Relaxed point defects in Mg3ZnO4 (Cmmm)

Each is one defect in a periodic cell, named by the atoms that it adds and removes. Nearby atoms may have rearranged, and its site needn't be the most stable one. Unless it was free, the lattice is the bulk crystal's, which may come from another functional.

Mg in place of one O atom (Mg37O47Zn12, charge +2), loosely relaxed in r2SCAN:
96
Lattice="5.9655 -8.44 0 5.9655 8.44 0 5.9655 0 8.9614" pbc="T T T"
Mg 5.957 -0.007 0.001
Zn 8.941 0.003 0.011
Mg 8.943 4.177 0
O 5.943 6.34 0
O 2.942 -2.137 0.074
Mg 7.457 -6.252 1.487
O 4.444 -4.261 1.493
O 7.49 -4.196 1.488
Mg 4.632 -2.26 1.494
Mg 7.47 -2.099 1.49
Mg 10.395 -2.093 1.491
Mg 2.771 -0.734 1.465
O 4.538 -0.027 1.495
O 7.423 -0.005 1.486
O 10.511 0 1.49
Mg 4.473 2.1 1.491
Mg 7.451 2.07 1.488
Mg 10.447 2.095 1.488
O 7.475 4.088 1.49
O 4.446 4.23 1.489
Mg 7.19 5.956 1.497
O 8.901 6.32 2.897
O 8.95 -6.234 3.009
Zn 5.973 -4.231 3.001
Mg 8.943 -4.176 2.99
O 5.965 -2.098 2.995
O 8.941 -2.113 2.989
O 11.905 -2.098 2.986
Mg 5.96 -0.006 2.977
Zn 8.934 0.005 2.961
Mg 11.888 0.002 3.023
O 5.94 2.069 2.997
O 8.952 2.109 2.989
O 11.951 2.081 2.981
Zn 5.911 4.14 3.027
Mg 8.941 4.179 2.979
Zn 2.96 0.299 3.483
Mg 10.474 -6.255 4.533
O 7.482 -4.195 4.488
O 10.389 -4.199 4.495
Mg 7.439 -2.106 4.48
Mg 10.429 -2.11 4.485
Mg 13.4 -2.117 4.472
O 4.537 0.004 4.516
O 7.395 0.001 4.459
O 10.462 0.002 4.474
O 13.313 0.009 4.535
Mg 7.45 2.106 4.465
Mg 10.426 2.116 4.469
Mg 13.359 2.195 4.525
O 7.475 4.22 4.459
O 10.384 4.226 4.459
Mg 10.432 6.325 4.478
Zn 8.92 -0.013 5.809
O 8.933 6.328 5.946
O 8.932 -6.316 5.965
Mg 8.932 -4.207 5.986
Zn 11.911 -4.181 5.981
O 5.95 -2.086 5.971
O 8.934 -2.112 5.995
O 11.915 -2.084 5.97
Mg 5.945 0.002 5.956
Mg 11.909 0.003 5.983
O 5.948 2.112 5.969
O 8.933 2.123 5.979
O 11.917 2.112 5.966
Mg 8.931 4.237 5.951
Zn 11.919 4.256 5.96
Zn 14.886 -0.01 6.115
O 13.445 -4.192 7.45
O 7.343 0.007 7.4
O 10.502 0.007 7.428
Mg 7.382 2.207 7.408
Mg 10.484 2.197 7.403
O 10.389 4.246 7.442
Mg 10.422 -6.323 7.47
O 10.384 -4.214 7.479
Mg 7.435 -2.118 7.471
Mg 10.43 -2.114 7.468
Mg 13.402 -2.105 7.463
O 13.362 0.001 7.478
O 16.426 0.002 7.461
Mg 13.415 2.107 7.475
O 13.443 4.22 7.48
Mg 10.429 6.332 7.457
Zn 8.917 0.33 8.425
Zn 11.93 -4.234 8.943
Mg 14.908 -4.174 8.947
Mg 17.851 0 8.915
O 11.904 2.069 8.943
O 8.953 2.214 8.928
Zn 11.878 4.144 8.91
O 11.949 -6.361 8.955
O 11.93 -2.099 8.95
O 14.907 -2.114 8.952
O 14.917 2.107 8.952

Mg in place of one O atom (Mg37O47Zn12, charge +4), loosely relaxed in r2SCAN:
96
Lattice="5.9655 -8.44 0 5.9655 8.44 0 5.9655 0 8.9614" pbc="T T T"
O 5.951 -6.376 0.033
Mg 8.942 -4.156 0.001
Mg 6.014 -0.002 0.007
Zn 8.908 -0.006 0.011
Mg 8.941 4.134 0.002
O 5.951 6.368 0.037
O 2.872 1.783 0.097
O 2.84 -1.705 0.172
Mg 2.926 0.121 1.322
Mg 7.331 -6.083 1.487
O 4.404 -4.172 1.487
O 7.509 -4.169 1.495
Mg 4.54 -2.077 1.512
Mg 7.456 -2.095 1.494
Mg 10.428 -2.109 1.493
O 4.731 0.002 1.524
O 7.476 -0.001 1.49
O 10.564 -0.002 1.501
Mg 4.585 2.107 1.502
Mg 7.466 2.096 1.495
Mg 10.422 2.108 1.495
O 4.401 4.17 1.499
O 7.507 4.176 1.491
Mg 7.361 6.108 1.507
O 8.823 -6.676 2.804
Zn 8.932 0.001 2.914
O 8.872 6.507 2.914
Zn 5.932 -4.175 3.011
Mg 8.942 -4.14 2.985
O 5.966 -2.103 3.01
O 8.958 -2.105 3
O 11.937 -2.062 2.958
Mg 6.008 -0.002 3.001
O 5.963 2.101 3.013
O 8.955 2.111 2.994
O 11.928 2.064 2.956
Zn 5.938 4.179 3.014
Mg 8.945 4.175 2.99
Mg 11.775 -0.001 3.1
Zn 2.993 -0.072 3.646
O 7.503 -4.243 4.448
O 10.365 -4.245 4.457
Mg 13.368 -2.152 4.499
Mg 7.436 -2.127 4.48
Mg 10.429 -2.139 4.484
O 4.611 -0.003 4.547
O 7.381 -0.002 4.463
O 10.459 -0.002 4.486
O 13.241 -0.012 4.494
Mg 4.522 2.115 4.531
Mg 7.441 2.125 4.477
Mg 10.427 2.139 4.481
Mg 13.371 2.119 4.479
O 7.493 4.224 4.462
O 10.374 4.227 4.469
Mg 10.481 6.295 4.527
Zn 8.918 0.005 5.648
O 8.93 -6.333 5.928
O 8.93 6.319 5.947
Mg 8.925 -4.219 5.973
Zn 11.928 -4.228 5.975
O 5.946 -2.131 5.99
O 8.932 -2.075 6.026
O 11.925 -2.13 5.953
Mg 5.934 -0.006 5.962
Mg 11.943 -0.002 5.976
O 5.945 2.121 5.992
O 8.932 2.074 6.014
O 11.929 2.118 5.952
Mg 8.927 4.208 5.98
Zn 11.929 4.212 5.973
Zn 14.875 -0.005 6.159
Mg 10.52 -2.128 7.416
O 10.654 -0.002 7.424
Mg 10.506 2.122 7.425
Mg 10.407 -6.308 7.456
O 10.361 -4.188 7.489
O 13.458 -4.25 7.502
Mg 7.364 -2.134 7.466
Mg 13.415 -2.126 7.47
O 7.181 0 7.46
O 13.376 -0.004 7.473
O 16.373 -0.004 7.45
Mg 7.375 2.129 7.461
Mg 13.414 2.118 7.464
O 10.368 4.185 7.492
O 13.466 4.249 7.499
Mg 10.405 6.298 7.458
Zn 8.931 -0.021 8
Mg 17.692 -0.005 8.849
Zn 11.888 -4.174 8.945
O 11.923 -2.1 8.949
O 11.936 2.102 8.947
Zn 11.901 4.186 8.947
O 14.917 -2.118 8.96
O 14.92 2.108 8.954

Mg in place of one O atom (Mg37O47Zn12, charge +3, atomic moments summing to 0.4 μB), loosely relaxed in r2SCAN:
96
Lattice="5.9655 -8.44 0 5.9655 8.44 0 5.9655 0 8.9614" pbc="T T T"
O 5.987 -6.37 0.014
Zn 8.922 0.002 0.012
O 2.958 2.148 0.002
O 5.948 6.364 0.016
O 2.918 -2.066 0.085
Mg 7.427 -6.164 1.489
O 4.433 -4.244 1.492
O 7.491 -4.173 1.487
Mg 4.643 -2.25 1.492
Mg 7.468 -2.095 1.489
Mg 10.389 -2.1 1.49
Mg 2.772 -0.696 1.468
O 4.514 -0.008 1.494
O 7.415 -0.004 1.488
O 10.521 -0.001 1.489
Mg 4.478 2.096 1.491
Mg 7.448 2.071 1.489
Mg 10.437 2.101 1.489
O 7.485 4.083 1.49
O 4.443 4.216 1.488
Mg 7.188 5.933 1.494
O 8.877 6.391 2.884
O 8.922 -6.301 2.977
Zn 5.968 -4.218 3.004
Mg 8.943 -4.181 2.989
O 5.959 -2.09 2.998
O 8.939 -2.111 2.989
O 11.91 -2.077 2.966
Mg 5.969 -0.003 2.984
Zn 8.923 0.002 2.957
O 5.938 2.067 3.002
O 8.951 2.101 2.99
O 11.954 2.068 2.963
Zn 5.914 4.133 3.026
Mg 8.941 4.17 2.98
Mg 11.816 0.004 3.059
Zn 3.011 0.269 3.554
Mg 10.493 -6.256 4.544
O 7.484 -4.201 4.478
O 10.388 -4.208 4.486
Mg 7.44 -2.109 4.482
Mg 10.425 -2.118 4.48
Mg 13.392 -2.119 4.467
O 4.578 -0.006 4.532
O 7.4 0.001 4.473
O 10.451 0.002 4.485
O 13.304 0.005 4.477
Mg 7.453 2.109 4.472
Mg 10.422 2.12 4.47
Mg 13.359 2.189 4.512
O 7.48 4.225 4.451
O 10.384 4.231 4.455
Mg 10.452 6.323 4.497
Zn 8.927 -0.019 5.788
O 8.937 -6.33 5.949
O 8.934 6.331 5.936
Mg 8.929 -4.209 5.984
Zn 11.924 -4.187 5.979
O 5.957 -2.092 5.987
O 8.934 -2.106 6.001
O 11.921 -2.092 5.955
Mg 5.96 0.001 5.972
Mg 11.926 0.001 5.968
O 5.957 2.112 5.984
O 8.938 2.109 5.995
O 11.924 2.113 5.953
Mg 8.929 4.233 5.954
Zn 11.929 4.252 5.961
Zn 14.894 -0.019 6.138
Mg 10.448 -2.116 7.447
O 10.547 -0.005 7.411
Mg 7.385 2.2 7.426
Mg 10.502 2.193 7.392
Mg 10.419 -6.32 7.468
O 10.382 -4.21 7.482
O 13.448 -4.198 7.46
Mg 7.429 -2.12 7.474
Mg 13.405 -2.107 7.458
O 7.334 0.004 7.466
O 13.367 0.001 7.464
O 16.416 0.001 7.454
Mg 13.419 2.109 7.468
O 10.388 4.235 7.452
O 13.445 4.224 7.487
Mg 10.423 6.323 7.458
Zn 8.975 0.301 8.355
Zn 11.923 -4.214 8.933
Mg 14.908 -4.177 8.948
O 11.925 -2.089 8.944
Mg 17.78 0.005 8.881
O 11.902 2.069 8.938
Zn 11.88 4.138 8.911
O 14.905 -2.11 8.951
Mg 11.933 -0.002 8.957
O 14.916 2.103 8.95
Mg 14.906 4.174 8.959

Mg in place of one O atom (Mg37O47Zn12, charge +1, atomic moments summing to 0.7 μB), loosely relaxed in r2SCAN:
96
Lattice="5.9655 -8.44 0 5.9655 8.44 0 5.9655 0 8.9614" pbc="T T T"
Mg 5.945 -0.012 0.004
Zn 8.955 0.001 0.013
Mg 8.951 4.156 0.002
O 2.971 -2.24 0.098
Mg 7.5 -6.27 1.489
O 4.476 -4.3 1.489
O 7.496 -4.188 1.489
Mg 4.651 -2.3 1.49
Mg 7.48 -2.092 1.489
Mg 10.425 -2.08 1.489
Mg 2.851 -0.745 1.482
O 4.63 -0.056 1.49
O 7.454 -0.008 1.489
O 10.561 0.002 1.491
Mg 4.47 2.079 1.488
Mg 7.451 2.06 1.487
Mg 10.471 2.08 1.489
O 7.469 4.071 1.487
O 4.463 4.252 1.488
Mg 7.244 5.957 1.491
O 8.936 6.203 2.88
O 8.972 -6.164 3.028
Zn 5.983 -4.242 3.006
Mg 8.949 -4.161 2.989
O 5.978 -2.113 2.993
O 8.953 -2.11 2.988
O 11.928 -2.092 2.984
Mg 5.945 -0.011 2.974
Zn 8.949 0.002 2.968
O 5.944 2.071 2.991
O 8.958 2.099 2.985
O 11.964 2.079 2.995
Zn 5.915 4.142 3.021
Mg 8.95 4.156 2.973
Mg 11.941 0.003 3.055
Zn 2.826 0.338 3.45
O 7.382 0.001 4.432
Mg 10.406 6.33 4.445
Mg 10.451 -6.254 4.51
O 7.477 -4.185 4.499
O 10.39 -4.18 4.495
Mg 7.43 -2.101 4.482
Mg 10.432 -2.1 4.491
Mg 13.409 -2.108 4.465
O 4.472 0.021 4.493
O 10.452 0.005 4.482
Mg 7.439 2.106 4.456
Mg 10.421 2.114 4.477
O 7.47 4.218 4.457
O 10.387 4.215 4.462
Mg 13.348 2.212 4.555
O 13.285 0.026 4.673
Zn 8.895 -0.008 5.83
Mg 5.901 0.007 5.912
O 5.928 2.125 5.949
Mg 8.93 4.236 5.946
O 8.926 6.317 5.944
O 8.923 -6.299 5.977
Mg 8.93 -4.204 5.991
Zn 11.899 -4.17 5.969
O 5.932 -2.081 5.956
O 8.927 -2.123 5.993
O 11.897 -2.081 5.983
Mg 11.868 0.007 6.028
O 8.922 2.141 5.962
O 11.894 2.125 5.988
Zn 11.9 4.269 5.968
Zn 14.866 -0.007 6.108
O 7.317 0.025 7.267
O 13.441 -4.185 7.438
O 10.439 0.022 7.445
Mg 7.379 2.214 7.381
Mg 10.452 2.189 7.426
O 10.39 4.261 7.442
Mg 10.431 6.339 7.446
Mg 10.422 -6.327 7.461
O 10.389 -4.226 7.476
Mg 7.446 -2.108 7.475
Mg 10.405 -2.11 7.495
Mg 13.395 -2.102 7.457
O 13.352 0 7.509
O 16.419 0.004 7.459
Mg 13.405 2.106 7.48
O 13.436 4.218 7.479
Zn 8.794 0.346 8.48
O 11.964 -6.364 8.944
Zn 11.948 -4.248 8.936
Mg 14.914 -4.16 8.948
O 11.943 -2.115 8.946
Mg 5.975 0.003 8.887
O 11.909 2.072 8.946
O 8.973 2.278 8.91
Zn 11.88 4.146 8.914
O 14.919 -2.11 8.951
O 14.925 2.099 8.953
O 11.929 6.349 8.956

Zn in place of one O atom (Mg36O47Zn13, charge +2), loosely relaxed in r2SCAN:
96
Lattice="5.9655 -8.44 0 5.9655 8.44 0 5.9655 0 8.9614" pbc="T T T"
O 5.963 -6.352 0.01
Zn 8.939 -0.004 0.021
O 5.962 6.345 0.009
Mg 7.37 -6.101 1.488
O 4.419 -4.209 1.489
O 7.482 -4.154 1.488
Mg 4.444 -2.097 1.487
Mg 7.44 -2.095 1.489
Mg 10.421 -2.117 1.489
Zn 2.23 -0.013 1.485
O 4.362 -0.003 1.488
O 7.388 -0.004 1.488
O 10.502 -0.004 1.492
Mg 4.444 2.091 1.488
Mg 7.439 2.088 1.487
Mg 10.422 2.109 1.488
O 7.482 4.146 1.488
O 4.419 4.202 1.488
Mg 7.366 6.09 1.488
O 8.915 -6.34 2.985
Zn 5.933 -4.175 2.995
Mg 8.943 -4.193 2.991
O 5.939 -2.068 2.986
O 8.945 -2.118 2.984
O 11.928 -2.097 2.967
Mg 5.976 -0.001 2.992
Zn 8.932 -0.003 2.958
Mg 11.859 -0.003 3.034
O 5.939 2.065 2.986
O 8.946 2.113 2.984
O 11.929 2.091 2.967
Zn 5.929 4.17 2.997
Mg 8.943 4.189 2.991
O 8.914 6.341 2.982
Zn 3.101 0.006 3.497
Mg 10.472 -6.293 4.515
O 7.484 -4.212 4.469
O 10.39 -4.223 4.475
Mg 7.454 -2.113 4.474
Mg 10.439 -2.126 4.472
O 7.423 -0.003 4.47
O 10.477 -0.002 4.472
O 13.355 -0.002 4.49
Mg 7.454 2.107 4.473
Mg 10.439 2.121 4.472
Mg 13.401 2.139 4.481
O 7.482 4.208 4.467
O 10.391 4.22 4.472
Mg 7.436 6.299 4.48
Mg 10.472 6.291 4.514
O 4.621 -0.002 4.562
Zn 8.949 -0.004 5.818
O 8.951 -6.327 5.962
Mg 8.936 -4.222 5.971
Zn 11.928 -4.222 5.969
O 5.973 -2.103 5.983
O 8.952 -2.119 5.977
O 11.938 -2.103 5.955
Mg 5.992 -0.002 5.987
Mg 11.961 -0.002 5.952
O 5.973 2.099 5.983
O 8.951 2.113 5.976
O 11.939 2.099 5.955
Mg 8.936 4.217 5.967
Zn 11.929 4.218 5.968
O 8.952 6.321 5.96
Zn 14.918 -0.004 6.125
Mg 10.472 -2.151 7.425
O 7.388 -0.003 7.45
O 10.588 -0.003 7.375
Mg 10.472 2.148 7.422
Mg 10.438 -6.321 7.466
O 10.392 -4.222 7.466
O 13.448 -4.213 7.468
Mg 7.436 -2.142 7.457
Mg 13.42 -2.114 7.464
O 13.391 -0.004 7.473
O 16.444 -0.003 7.469
Mg 7.435 2.138 7.457
Mg 13.42 2.107 7.465
O 10.39 4.217 7.463
O 13.446 4.207 7.47
Mg 10.438 6.315 7.466
Zn 9.066 0.006 8.439
Zn 11.896 -4.181 8.946
Mg 14.908 -4.194 8.946
Mg 11.942 -0.001 8.947
Mg 17.824 -0.002 8.908
Zn 11.893 4.175 8.943
Mg 14.908 4.188 8.946
O 8.913 -2.1 8.955
O 11.905 -2.07 8.951
O 14.911 -2.118 8.954
O 8.915 2.1 8.951
O 11.904 2.067 8.951
O 14.912 2.112 8.954

Zn in place of one O atom (Mg36O47Zn13, charge +4), loosely relaxed in r2SCAN:
96
Lattice="5.9655 -8.44 0 5.9655 8.44 0 5.9655 0 8.9614" pbc="T T T"
O 5.963 -6.392 0.021
O 2.939 -2.125 0.029
Zn 8.913 -0.01 0.006
O 6.003 6.392 0.028
O 2.897 2.042 0.081
Mg 7.206 -5.946 1.487
O 4.44 -4.233 1.488
O 7.491 -4.089 1.487
Mg 4.49 -2.135 1.487
Mg 7.446 -2.069 1.491
Mg 10.439 -2.094 1.488
O 4.577 -0.042 1.49
O 7.413 0.001 1.488
O 10.558 -0.005 1.487
Zn 2.921 0.746 1.5
Mg 7.491 2.08 1.489
Mg 10.401 2.089 1.488
Mg 4.709 2.309 1.487
O 7.486 4.142 1.485
O 4.434 4.256 1.486
Mg 7.424 6.096 1.486
O 8.864 -6.39 2.899
O 11.97 -2.05 2.945
O 8.904 6.309 2.946
Zn 5.917 -4.142 3.025
Mg 8.938 -4.148 2.98
O 5.94 -2.076 3.004
O 8.957 -2.1 2.992
Mg 5.99 -0.006 3.008
Zn 8.917 -0.012 2.964
O 11.929 2.048 2.954
O 5.962 2.083 2.998
O 8.951 2.092 2.992
Zn 5.969 4.218 3.021
Mg 8.946 4.157 2.992
Mg 11.763 -0.006 3.104
Zn 3.003 -0.287 3.552
O 7.48 -4.231 4.446
O 10.382 -4.238 4.446
O 13.294 -0.007 4.443
Mg 13.351 -2.198 4.513
Mg 7.452 -2.114 4.479
Mg 10.414 -2.126 4.484
O 4.569 -0.002 4.52
O 7.401 -0.007 4.489
O 10.435 -0.009 4.505
Mg 4.494 2.11 4.51
Mg 7.444 2.101 4.484
Mg 10.417 2.112 4.49
Mg 13.376 2.119 4.484
O 7.481 4.196 4.474
O 10.385 4.2 4.482
Mg 10.495 6.248 4.542
Zn 8.927 0.005 5.814
O 8.928 -6.339 5.93
O 8.93 6.32 5.935
Mg 8.927 -4.24 5.954
Zn 11.924 -4.25 5.971
O 5.953 -2.117 5.988
O 8.933 -2.123 6
O 11.919 -2.117 5.952
Mg 5.955 -0.009 5.968
Mg 11.919 -0.008 5.969
O 5.951 2.087 5.983
O 8.929 2.102 6.01
O 11.918 2.087 5.954
Mg 8.926 4.201 5.983
Zn 11.925 4.19 5.972
Zn 14.885 0.007 6.127
Mg 10.416 -6.327 7.449
Mg 7.391 -2.194 7.425
Mg 10.493 -2.187 7.4
O 10.532 -0.003 7.42
O 13.361 -0.008 7.45
O 16.399 -0.009 7.43
Mg 10.463 2.108 7.426
O 10.384 -4.239 7.457
O 13.448 -4.233 7.494
Mg 13.416 -2.114 7.461
O 7.331 -0.007 7.492
Mg 7.408 2.118 7.452
Mg 13.41 2.101 7.454
O 10.377 4.2 7.491
O 13.449 4.197 7.464
Mg 10.41 6.314 7.454
Zn 8.968 -0.272 8.405
Mg 17.728 -0.005 8.832
Zn 11.881 -4.141 8.91
O 11.908 -2.074 8.937
O 14.92 -2.096 8.948
Mg 11.953 -0.004 8.933
O 11.928 2.085 8.939
O 14.915 2.095 8.947
Zn 11.931 4.221 8.908
Mg 14.912 4.161 8.945
Mg 14.903 -4.142 8.958

Zn in place of one O atom (Mg36O47Zn13, charge -2, atomic moments summing to 1.2 μB), loosely relaxed in r2SCAN:
96
Lattice="5.9655 -8.44 0 5.9655 8.44 0 5.9655 0 8.9614" pbc="T T T"
Mg 5.99 -0.002 0.013
Zn 8.958 -0.002 0.011
Mg 7.496 -6.116 1.489
O 4.47 -4.27 1.489
O 7.507 -4.131 1.489
Mg 4.413 -2.053 1.488
Mg 7.453 -2.089 1.489
Mg 10.491 -2.086 1.489
Zn 1.684 0 1.482
O 4.716 -0.002 1.489
O 7.47 -0.002 1.49
O 10.451 -0.002 1.49
Mg 4.414 2.049 1.489
Mg 7.453 2.085 1.489
Mg 10.491 2.082 1.489
O 7.507 4.127 1.489
O 4.469 4.266 1.489
Mg 7.497 6.112 1.489
O 9.016 -6.101 3.047
Zn 5.947 -4.191 2.995
Mg 8.981 -4.147 2.997
O 11.897 -2.163 3.046
O 5.982 -2.098 2.994
O 8.959 -2.114 2.994
Mg 5.99 -0.002 2.966
Zn 8.956 -0.002 2.973
O 5.982 2.094 2.994
O 8.959 2.111 2.993
O 11.897 2.159 3.046
Mg 8.981 4.143 2.996
Zn 5.946 4.187 2.995
O 9.017 6.098 3.049
Mg 11.913 -0.002 3.111
Zn 3.034 -0.003 3.191
O 7.416 -0.002 4.414
Mg 7.475 -6.334 4.455
Mg 10.442 -6.281 4.47
O 7.49 -4.19 4.491
O 10.413 -4.189 4.517
Mg 7.453 -2.108 4.481
Mg 10.446 -2.123 4.508
O 4.524 -0.002 4.485
O 10.451 -0.002 4.514
Mg 7.453 2.104 4.481
Mg 10.446 2.118 4.508
O 7.49 4.186 4.491
O 10.413 4.185 4.517
Mg 7.474 6.329 4.456
Mg 10.443 6.277 4.47
O 13.321 -0.002 4.719
O 5.952 -2.094 5.937
Mg 5.935 -0.002 5.899
Zn 8.907 -0.002 5.923
O 5.952 2.091 5.937
O 8.949 -6.303 5.977
Mg 8.939 -4.222 5.97
Zn 11.939 -4.223 5.97
O 8.95 -2.141 5.962
O 11.918 -2.094 6.002
Mg 11.9 -0.002 6.042
Zn 14.871 -0.002 6.017
O 8.95 2.137 5.962
O 11.918 2.09 6.002
Mg 8.939 4.218 5.97
Zn 11.94 4.218 5.97
O 8.949 6.299 5.978
O 7.356 -0.002 7.221
Mg 10.445 -6.322 7.431
O 10.413 -4.256 7.423
O 13.456 -4.192 7.448
O 16.416 -0.002 7.425
O 13.456 4.187 7.448
O 10.413 4.251 7.423
Mg 10.446 6.318 7.431
Mg 10.443 -2.163 7.47
Mg 7.475 -2.109 7.484
Mg 13.418 -2.108 7.459
O 10.487 -0.002 7.457
O 13.382 -0.002 7.527
Mg 7.475 2.106 7.483
Mg 13.419 2.104 7.459
Mg 10.443 2.16 7.47
Mg 5.949 -0.002 8.828
Zn 8.994 0.001 8.751
O 11.896 -6.282 8.892
Zn 11.914 -4.195 8.945
Mg 14.946 -4.147 8.942
O 9.016 -2.342 8.891
O 11.947 -2.099 8.946
O 14.924 -2.115 8.946
O 11.948 2.095 8.945
O 14.924 2.111 8.946
O 9.016 2.338 8.891
Mg 14.946 4.143 8.942
Zn 11.914 4.192 8.946
O 11.897 6.278 8.893

Zn in place of one O atom (Mg36O47Zn13, charge -4), loosely relaxed in r2SCAN:
96
Lattice="5.9655 -8.44 0 5.9655 8.44 0 5.9655 0 8.9614" pbc="T T T"
Zn 8.954 -0.002 0.002
Mg 7.528 -6.135 1.491
O 4.47 -4.288 1.49
O 7.511 -4.126 1.488
Mg 7.455 -2.087 1.489
Mg 10.53 -2.072 1.49
Mg 4.396 -2.046 1.488
Zn 1.617 0.005 1.489
O 4.802 -0.006 1.489
O 7.472 -0.002 1.489
O 10.37 -0.002 1.489
Mg 4.385 2.031 1.489
Mg 7.453 2.084 1.489
Mg 10.53 2.069 1.49
O 7.513 4.126 1.489
O 4.469 4.286 1.489
Mg 7.535 6.14 1.487
Zn 5.944 -4.192 3.001
Mg 8.987 -4.118 2.999
O 5.992 -2.104 2.997
O 8.948 -2.113 3.005
Mg 6.012 -0.002 2.98
Zn 8.955 -0.002 2.979
O 5.991 2.099 2.997
O 8.947 2.109 3.004
Mg 8.987 4.115 3
Zn 5.943 4.19 2.996
O 9.045 -6.041 3.068
O 11.852 -2.205 3.105
Zn 3.079 -0.02 3.052
Mg 11.911 0.003 3.096
O 11.846 2.208 3.111
O 9.051 6.038 3.074
Mg 7.487 -6.363 4.411
O 7.424 -0.002 4.416
Mg 7.484 6.354 4.418
Mg 10.441 -6.279 4.463
O 7.492 -4.18 4.503
O 10.406 -4.185 4.546
Mg 7.452 -2.107 4.49
Mg 10.437 -2.123 4.529
O 4.529 -0.003 4.472
O 10.445 -0.002 4.526
Mg 7.452 2.103 4.491
Mg 10.434 2.119 4.534
O 7.494 4.178 4.502
O 10.407 4.181 4.548
Mg 10.446 6.273 4.47
O 13.294 -0.003 4.731
O 5.951 -2.085 5.924
Mg 5.925 -0.001 5.89
O 5.948 2.082 5.92
O 8.939 -6.309 5.969
Mg 8.929 -4.222 5.969
Zn 11.943 -4.224 5.967
O 8.941 -2.134 5.966
O 11.915 -2.086 6.016
Zn 8.918 -0.001 5.981
Mg 11.891 -0.002 6.048
Zn 14.883 -0.003 5.961
O 8.939 2.131 5.97
O 11.913 2.082 6.02
Mg 8.93 4.218 5.971
Zn 11.944 4.216 5.972
O 8.941 6.305 5.973
O 7.327 -0.002 7.208
Mg 10.433 -6.321 7.405
O 10.406 -4.259 7.392
O 13.457 -4.181 7.437
Mg 13.417 -2.107 7.45
O 16.411 -0.002 7.413
Mg 13.418 2.103 7.45
O 13.458 4.178 7.437
O 10.406 4.256 7.394
Mg 10.437 6.318 7.41
Mg 10.445 -2.168 7.471
Mg 7.485 -2.084 7.521
O 10.493 -0.003 7.465
O 13.389 -0.002 7.522
Mg 7.485 2.079 7.527
Mg 10.442 2.163 7.477
O 11.845 -6.234 8.828
Mg 5.945 0.005 8.843
O 11.852 6.236 8.835
Zn 11.911 -4.196 8.942
Mg 14.953 -4.119 8.94
O 9.049 -2.402 8.866
O 11.957 -2.104 8.942
O 14.913 -2.113 8.935
Zn 9.043 -0.012 8.887
O 11.957 2.099 8.943
O 14.912 2.109 8.935
O 9.045 2.399 8.871
Mg 14.952 4.115 8.939
Zn 11.91 4.194 8.945
Mg 11.977 -0.002 8.957

Zn in place of one O atom (Mg36O47Zn13, charge +3, atomic moments summing to 0.6 μB), loosely relaxed in r2SCAN:
96
Lattice="5.9655 -8.44 0 5.9655 8.44 0 5.9655 0 8.9614" pbc="T T T"
O 6.003 -6.388 0.021
Zn 8.925 0 0.007
O 2.961 2.161 -0.001
Mg 8.942 4.159 0.001
O 5.955 6.364 0.011
O 2.922 -2.084 0.072
Mg 7.445 -6.151 1.489
O 4.439 -4.244 1.491
O 7.49 -4.164 1.487
Mg 4.609 -2.229 1.49
Mg 7.464 -2.089 1.489
Mg 10.396 -2.096 1.489
Zn 2.698 -0.661 1.489
O 4.507 -0.006 1.487
O 7.409 -0.003 1.487
O 10.545 -0.003 1.488
Mg 4.478 2.115 1.489
Mg 7.449 2.067 1.488
Mg 10.448 2.095 1.489
O 7.484 4.085 1.488
O 4.444 4.228 1.489
Mg 7.21 5.95 1.49
O 8.889 6.359 2.903
O 8.927 -6.278 2.978
Zn 5.967 -4.212 3.003
Mg 8.946 -4.172 2.993
O 5.953 -2.087 2.992
O 8.943 -2.106 2.99
O 11.919 -2.077 2.968
Mg 5.974 -0.005 2.995
Zn 8.925 0.002 2.963
O 5.939 2.063 2.997
O 8.957 2.099 2.987
O 11.969 2.051 2.957
Zn 5.917 4.136 3.026
Mg 8.941 4.163 2.978
Mg 11.818 -0.007 3.073
Zn 3.018 0.272 3.505
Mg 10.489 -6.257 4.54
O 7.482 -4.199 4.478
O 10.391 -4.205 4.489
Mg 7.44 -2.106 4.481
Mg 10.426 -2.118 4.486
Mg 13.395 -2.125 4.475
O 4.567 -0.001 4.527
O 7.406 0 4.479
O 10.451 0.001 4.49
O 13.318 0.003 4.472
Mg 7.453 2.105 4.474
Mg 10.424 2.118 4.475
Mg 13.365 2.188 4.513
O 7.481 4.219 4.451
O 10.387 4.228 4.451
Mg 10.45 6.324 4.496
Zn 8.932 -0.013 5.821
O 8.934 6.326 5.941
O 8.937 -6.323 5.951
Mg 8.931 -4.21 5.985
Zn 11.926 -4.192 5.981
O 5.954 -2.09 5.98
O 8.935 -2.114 6
O 11.924 -2.09 5.957
Mg 5.962 0.003 5.968
Mg 11.927 0.003 5.97
O 5.958 2.111 5.985
O 8.937 2.118 5.987
O 11.923 2.111 5.954
Mg 8.931 4.23 5.954
Zn 11.926 4.247 5.961
Zn 14.895 -0.013 6.113
Mg 10.454 -2.115 7.441
O 10.529 0.001 7.412
O 16.415 0.001 7.445
Mg 7.399 2.19 7.426
Mg 10.488 2.183 7.399
Mg 10.423 -6.321 7.464
O 10.383 -4.21 7.488
O 13.446 -4.198 7.463
Mg 7.426 -2.124 7.461
Mg 13.405 -2.106 7.46
O 7.35 0.003 7.462
O 13.371 0 7.458
Mg 13.418 2.105 7.465
O 10.39 4.235 7.451
O 13.448 4.221 7.489
Mg 10.425 6.322 7.454
Zn 8.975 0.276 8.427
Zn 11.922 -4.212 8.936
Mg 14.911 -4.174 8.945
O 11.917 -2.086 8.949
Mg 11.938 -0.004 8.942
Mg 17.782 -0.006 8.863
O 11.904 2.065 8.941
Zn 11.881 4.138 8.91
O 14.908 -2.107 8.951
O 14.923 2.096 8.951
